Relaxed structures: Sb(0001) on Mo2N(100) (anti-anatase structure)

The metal film is strained to fit the substrate, and the learned potential PET-MAD placed it. DFT then relaxed the substrate's upper half and the film's two nearest planes, with the rest of the film rigid.

The substrate's slab alone (64 Mo and 32 N atoms), relaxed in r2SCAN+rVV10:
96
Lattice="4.2477 0 0 0 31.6135 0 0 0 29.5316" pbc="T T F"
N 2.123 2.104 5.5
N 0.001 7.781 5.5
N 2.123 10.008 5.5
N 0.001 15.684 5.5
N 2.123 17.911 5.5
N 0.001 23.587 5.5
N 2.123 25.814 5.5
N 0.001 31.491 5.5
Mo 2.125 0.014 5.732
Mo 0 1.969 5.732
Mo 2.125 4.14 5.71
Mo 0.001 5.746 5.711
Mo 2.125 7.918 5.732
Mo 0 9.873 5.732
Mo 2.125 12.043 5.71
Mo 0.001 13.65 5.711
Mo 2.125 15.821 5.732
Mo 0 17.776 5.732
Mo 2.125 19.947 5.71
Mo 0.001 21.553 5.711
Mo 2.125 23.725 5.732
Mo 0 25.679 5.732
Mo 2.125 27.85 5.71
Mo 0.001 29.456 5.711
Mo 0 0.11 7.729
Mo 2.124 1.865 7.729
Mo 0 3.841 7.729
N 2.124 3.952 7.729
N 0 5.928 7.729
Mo 2.124 6.038 7.729
Mo 0 8.014 7.729
Mo 2.124 9.769 7.729
Mo 0 11.745 7.729
N 2.124 11.855 7.729
N 0 13.831 7.729
Mo 2.124 13.941 7.729
Mo 0 15.917 7.729
Mo 2.124 17.672 7.729
Mo 0 19.648 7.729
N 2.124 19.759 7.729
N 0 21.734 7.729
Mo 2.124 21.845 7.729
Mo 0 23.82 7.729
Mo 2.124 25.576 7.729
Mo 0 27.552 7.729
N 2.124 27.662 7.729
N 0 29.638 7.729
Mo 2.124 29.748 7.729
Mo 2.115 7.7 9.849
Mo 2.115 15.604 9.849
Mo 2.115 23.507 9.849
Mo 2.115 31.41 9.849
N 4.23 0.023 9.886
N 2.142 1.948 9.883
Mo 0.01 2.174 9.852
Mo 2.122 4.041 9.92
Mo 0.002 5.835 9.919
N 4.23 7.926 9.886
N 2.142 9.852 9.883
Mo 0.01 10.077 9.852
Mo 2.122 11.944 9.92
Mo 0.002 13.738 9.919
N 4.23 15.83 9.886
N 2.142 17.755 9.883
Mo 0.01 17.98 9.852
Mo 2.122 19.848 9.92
Mo 0.002 21.642 9.919
N 4.23 23.733 9.886
N 2.142 25.658 9.883
Mo 0.01 25.884 9.852
Mo 2.122 27.751 9.92
Mo 0.002 29.545 9.919
Mo 0.002 0.203 11.886
Mo 2.122 1.789 11.88
Mo 0.004 3.963 11.903
Mo 2.121 5.925 11.902
Mo 0.002 8.107 11.886
Mo 2.122 9.693 11.88
Mo 0.004 11.866 11.903
Mo 2.121 13.829 11.902
Mo 0.002 16.01 11.886
Mo 2.122 17.596 11.88
Mo 0.004 19.77 11.903
Mo 2.121 21.732 11.902
Mo 0.002 23.914 11.886
Mo 2.122 25.499 11.88
Mo 0.004 27.673 11.903
Mo 2.121 29.636 11.902
N 2.128 3.827 12.132
N 4.244 6.065 12.127
N 2.128 11.73 12.132
N 4.244 13.968 12.127
N 2.128 19.634 12.132
N 4.244 21.872 12.127
N 2.128 27.537 12.133
N 4.244 29.775 12.127

The strained film alone (54 Sb atoms), relaxed in r2SCAN+rVV10:
54
Lattice="4.2477 0 0 0 31.6135 0 0 0 29.5316" pbc="T T F"
Sb 1.371 0.197 13.952
Sb 3.259 3.71 13.952
Sb 0.899 7.222 13.952
Sb 2.787 10.735 13.952
Sb 0.427 14.248 13.952
Sb 2.315 17.76 13.952
Sb 4.203 21.273 13.952
Sb 1.843 24.785 13.952
Sb 3.731 28.298 13.952
Sb 1.175 2.56 15.528
Sb 3.062 6.073 15.528
Sb 0.703 9.585 15.528
Sb 2.59 13.098 15.528
Sb 0.231 16.61 15.528
Sb 2.119 20.123 15.528
Sb 4.006 23.636 15.528
Sb 1.647 27.148 15.528
Sb 3.534 30.661 15.528
Sb 3.178 1.504 18.113
Sb 0.818 5.016 18.113
Sb 2.706 8.529 18.113
Sb 0.346 12.041 18.113
Sb 2.234 15.554 18.113
Sb 4.122 19.067 18.113
Sb 1.762 22.579 18.113
Sb 3.65 26.092 18.113
Sb 1.29 29.605 18.113
Sb 1.132 0.333 19.624
Sb 3.02 3.845 19.624
Sb 0.66 7.358 19.624
Sb 2.548 10.871 19.624
Sb 0.188 14.383 19.624
Sb 2.076 17.896 19.624
Sb 3.964 21.409 19.624
Sb 1.604 24.921 19.624
Sb 3.492 28.434 19.624
Sb 0.975 2.675 21.895
Sb 2.863 6.187 21.895
Sb 0.503 9.7 21.895
Sb 2.391 13.212 21.895
Sb 0.031 16.725 21.895
Sb 1.919 20.238 21.895
Sb 3.807 23.75 21.895
Sb 1.447 27.263 21.895
Sb 3.335 30.776 21.895
Sb 3.178 1.504 23.405
Sb 0.818 5.016 23.405
Sb 2.706 8.529 23.405
Sb 0.346 12.041 23.405
Sb 2.234 15.554 23.405
Sb 4.122 19.067 23.405
Sb 1.762 22.579 23.405
Sb 3.65 26.092 23.405
Sb 1.29 29.605 23.405
